Relaxed surfaces of Pd7Mn2I (I4/mmm)

Miller indices refer to the conventional cell with roughly a = 4.0 Å, c = 44.1 Å. A slab's termination, or an adsorbate's site, needn't be the most stable one. Unless it was free, the lattice is the bulk crystal's, which may come from another functional.

A (001) slab (2 I, 4 Mn and 14 Pd atoms, net moment 0.4 μB), relaxed in RPBE:
20
Lattice="3.9622 0 0 0 3.9622 0 0 0 33.6972" pbc="T T F"
I 0 0 6.968
Pd 1.981 0 8.944
Pd 0 1.981 8.944
Pd 0 0 10.9
Mn 1.981 1.981 10.898
Pd 1.981 0 12.878
Pd 0 1.981 12.878
Mn 0 0 14.875
Pd 1.981 1.981 14.861
Pd 1.981 0 16.849
Pd 0 1.981 16.849
Mn 0 0 18.822
Pd 1.981 1.981 18.837
Pd 1.981 0 20.819
Pd 0 1.981 20.819
Pd 0 0 22.797
Mn 1.981 1.981 22.8
Pd 1.981 0 24.754
Pd 0 1.981 24.754
I 0 0 26.729

A (001) slab with H added as an adsorbate (1 H, 8 I, 16 Mn and 56 Pd atoms, net moment 0.7 μB), relaxed in RPBE with the first 44 atoms held:
81
Lattice="7.9244 0 0 0 7.9244 0 0 0 33.6972" pbc="T T F"
I 0 0 5.718
I 3.962 0 5.718
I 0 3.962 5.718
I 3.962 3.962 5.718
Pd 1.981 0 7.694
Pd 5.943 0 7.694
Pd 0 1.981 7.694
Pd 3.962 1.981 7.694
Pd 1.981 3.962 7.694
Pd 5.943 3.962 7.694
Pd 0 5.943 7.694
Pd 3.962 5.943 7.694
Mn 1.981 1.981 9.648
Mn 5.943 1.981 9.648
Mn 1.981 5.943 9.648
Mn 5.943 5.943 9.648
Pd 0 0 9.65
Pd 3.962 0 9.65
Pd 0 3.962 9.65
Pd 3.962 3.962 9.65
Pd 1.981 0 11.628
Pd 5.943 0 11.628
Pd 0 1.981 11.628
Pd 3.962 1.981 11.628
Pd 1.981 3.962 11.628
Pd 5.943 3.962 11.628
Pd 0 5.943 11.628
Pd 3.962 5.943 11.628
Mn 0 0 13.625
Mn 3.962 0 13.625
Pd 1.981 1.981 13.611
Pd 5.943 1.981 13.611
Mn 0 3.962 13.625
Mn 3.962 3.962 13.625
Pd 1.981 5.943 13.611
Pd 5.943 5.943 13.611
Pd 1.981 0 15.599
Pd 5.943 0 15.599
Pd 0 1.981 15.599
Pd 3.962 1.981 15.599
Pd 1.981 3.962 15.599
Pd 5.943 3.962 15.599
Pd 0 5.943 15.599
Pd 3.962 5.943 15.599
Mn -0.001 -0.001 17.57
Mn 3.963 -0.001 17.57
Pd 1.981 1.981 17.586
Pd 5.943 1.981 17.584
Mn -0.001 3.963 17.57
Mn 3.963 3.963 17.57
Pd 1.981 5.943 17.584
Pd 5.943 5.943 17.586
Pd 5.943 0 19.569
Pd 3.965 1.981 19.566
Pd 7.921 1.981 19.566
Pd 1.981 3.965 19.566
Pd 5.943 3.962 19.569
Pd 0 5.943 19.569
Pd 3.962 5.943 19.569
Pd 1.981 7.921 19.566
Mn 1.981 1.981 21.482
Mn 5.943 1.981 21.549
Pd 3.966 3.966 21.546
Pd 7.921 3.966 21.546
Mn 1.981 5.943 21.549
Pd 3.966 7.921 21.546
Pd 7.921 7.921 21.546
Mn 5.943 5.943 21.56
Pd 1.981 0.011 23.524
Pd 5.943 0.01 23.507
Pd 0.011 1.981 23.524
H 1.981 1.981 23.533
Pd 3.951 1.981 23.524
Pd 1.981 3.951 23.524
Pd 5.943 3.952 23.507
Pd 0.01 5.943 23.507
Pd 3.952 5.943 23.507
I 3.989 3.989 25.508
I 7.897 3.989 25.508
I 3.989 7.897 25.508
I 7.897 7.897 25.508

A (001) slab with CO added as an adsorbate (1 C, 8 I, 16 Mn, 1 O and 56 Pd atoms, net moment 1.1 μB), relaxed in RPBE with the first 44 atoms held:
82
Lattice="7.9244 0 0 0 7.9244 0 0 0 33.6972" pbc="T T F"
I 0 0 5.718
I 3.962 0 5.718
I 0 3.962 5.718
I 3.962 3.962 5.718
Pd 1.981 0 7.694
Pd 5.943 0 7.694
Pd 0 1.981 7.694
Pd 3.962 1.981 7.694
Pd 1.981 3.962 7.694
Pd 5.943 3.962 7.694
Pd 0 5.943 7.694
Pd 3.962 5.943 7.694
Mn 1.981 1.981 9.648
Mn 5.943 1.981 9.648
Mn 1.981 5.943 9.648
Mn 5.943 5.943 9.648
Pd 0 0 9.65
Pd 3.962 0 9.65
Pd 0 3.962 9.65
Pd 3.962 3.962 9.65
Pd 1.981 0 11.628
Pd 5.943 0 11.628
Pd 0 1.981 11.628
Pd 3.962 1.981 11.628
Pd 1.981 3.962 11.628
Pd 5.943 3.962 11.628
Pd 0 5.943 11.628
Pd 3.962 5.943 11.628
Mn 0 0 13.625
Mn 3.962 0 13.625
Pd 1.981 1.981 13.611
Pd 5.943 1.981 13.611
Mn 0 3.962 13.625
Mn 3.962 3.962 13.625
Pd 1.981 5.943 13.611
Pd 5.943 5.943 13.611
Pd 1.981 0 15.599
Pd 5.943 0 15.599
Pd 0 1.981 15.599
Pd 3.962 1.981 15.599
Pd 1.981 3.962 15.599
Pd 5.943 3.962 15.599
Pd 0 5.943 15.599
Pd 3.962 5.943 15.599
Mn 0 0 17.571
Mn 3.962 0 17.571
Pd 1.981 1.981 17.586
Pd 5.943 1.981 17.586
Mn 0 3.962 17.571
Mn 3.962 3.962 17.571
Pd 1.981 5.943 17.586
Pd 5.943 5.943 17.586
Pd 1.981 0 19.568
Pd 5.943 0 19.568
Pd 0 1.981 19.568
Pd 3.962 1.981 19.568
Pd 1.981 3.962 19.568
Pd 5.943 3.962 19.568
Pd 0 5.943 19.568
Pd 3.962 5.943 19.568
Pd 0 0 21.545
Pd 3.962 0 21.545
Mn 1.981 1.981 21.548
Mn 5.943 1.981 21.548
Pd 0 3.962 21.545
Pd 3.962 3.962 21.545
Mn 1.981 5.943 21.548
Mn 5.943 5.943 21.548
Pd 1.981 0 23.504
Pd 5.943 0 23.504
Pd 0 1.981 23.503
Pd 3.962 1.981 23.504
Pd 1.981 3.962 23.504
Pd 5.943 3.962 23.504
Pd 0 5.943 23.503
Pd 3.962 5.943 23.504
I 3.962 0 25.48
I 7.924 -0.001 25.48
I 3.962 3.962 25.48
I 7.924 3.963 25.48
O 1.546 1.981 29.389
C 0.579 1.981 29.993

A (001) slab (8 I, 16 Mn and 56 Pd atoms, net moment 1.1 μB), relaxed in RPBE with the first 44 atoms held:
80
Lattice="7.9244 0 0 0 7.9244 0 0 0 33.6972" pbc="T T F"
I 0 0 5.718
I 3.962 0 5.718
I 0 3.962 5.718
I 3.962 3.962 5.718
Pd 1.981 0 7.694
Pd 5.943 0 7.694
Pd 0 1.981 7.694
Pd 3.962 1.981 7.694
Pd 1.981 3.962 7.694
Pd 5.943 3.962 7.694
Pd 0 5.943 7.694
Pd 3.962 5.943 7.694
Mn 1.981 1.981 9.648
Mn 5.943 1.981 9.648
Mn 1.981 5.943 9.648
Mn 5.943 5.943 9.648
Pd 0 0 9.65
Pd 3.962 0 9.65
Pd 0 3.962 9.65
Pd 3.962 3.962 9.65
Pd 1.981 0 11.628
Pd 5.943 0 11.628
Pd 0 1.981 11.628
Pd 3.962 1.981 11.628
Pd 1.981 3.962 11.628
Pd 5.943 3.962 11.628
Pd 0 5.943 11.628
Pd 3.962 5.943 11.628
Mn 0 0 13.625
Mn 3.962 0 13.625
Pd 1.981 1.981 13.611
Pd 5.943 1.981 13.611
Mn 0 3.962 13.625
Mn 3.962 3.962 13.625
Pd 1.981 5.943 13.611
Pd 5.943 5.943 13.611
Pd 1.981 0 15.599
Pd 5.943 0 15.599
Pd 0 1.981 15.599
Pd 3.962 1.981 15.599
Pd 1.981 3.962 15.599
Pd 5.943 3.962 15.599
Pd 0 5.943 15.599
Pd 3.962 5.943 15.599
Mn 0 0 17.571
Mn 3.962 0 17.571
Pd 1.981 1.981 17.586
Pd 5.943 1.981 17.586
Mn 0 3.962 17.571
Mn 3.962 3.962 17.571
Pd 1.981 5.943 17.586
Pd 5.943 5.943 17.586
Pd 1.981 0 19.568
Pd 5.943 0 19.568
Pd 0 1.981 19.568
Pd 3.962 1.981 19.568
Pd 1.981 3.962 19.568
Pd 5.943 3.962 19.568
Pd 0 5.943 19.568
Pd 3.962 5.943 19.568
Pd 0 0 21.545
Pd 3.962 0 21.545
Mn 1.981 1.981 21.548
Mn 5.943 1.981 21.548
Pd 0 3.962 21.545
Pd 3.962 3.962 21.545
Mn 1.981 5.943 21.548
Mn 5.943 5.943 21.548
Pd 1.981 0 23.504
Pd 5.943 0 23.504
Pd 0 1.981 23.503
Pd 3.962 1.981 23.504
Pd 1.981 3.962 23.504
Pd 5.943 3.962 23.504
Pd 0 5.943 23.503
Pd 3.962 5.943 23.504
I 3.962 0 25.48
I 7.924 -0.001 25.48
I 3.962 3.962 25.48
I 7.924 3.963 25.48
